Relaxed crystal structures

KCuCrF6 (P4mm), relaxed in r2SCAN+U:
{"group": "P4mm", "cell": {"a": 3.828, "c": 8.547}, "sites": [["Cr", "1a", 0, 0, 0], ["F", "1a", 0, 0, 0.2257], ["Cu", "1a", 0, 0, 0.5418], ["F", "1a", 0, 0, 0.7848], ["K", "1b", 0.5, 0.5, 0.2823], ["F", "2c", 0.5, 0, 0.014], ["F", "2c", 0.5, 0, 0.5074]]}

KAgCrF6 (P2/m), relaxed in r2SCAN+U:
{"group": "P2/m", "cell": {"a": 5.666, "b": 3.998, "c": 6.175, "beta": 92.56}, "sites": [["Cr", "1a", 0, 0, 0], ["Ag", "1g", 0.5, 0, 0.5], ["K", "1e", 0.5, 0.5, 0], ["F", "1b", 0, 0.5, 0], ["F", "1h", 0.5, 0.5, 0.5], ["F", "2m", 0.2568, 0, 0.2101], ["F", "2m", 0.7652, 0, 0.2073]]}

KCrNbF6 (I-4m2), relaxed in r2SCAN+U:
{"group": "I-4m2", "cell": {"a": 5.744, "c": 8.808}, "sites": [["K", "2a", 0, 0, 0], ["Cr", "2c", 0, 0.5, 0.25], ["Nb", "2d", 0, 0.5, 0.75], ["F", "4f", 0, 0.5, 0.509], ["F", "8h", 0.2464, 0.7464, 0.25]]}
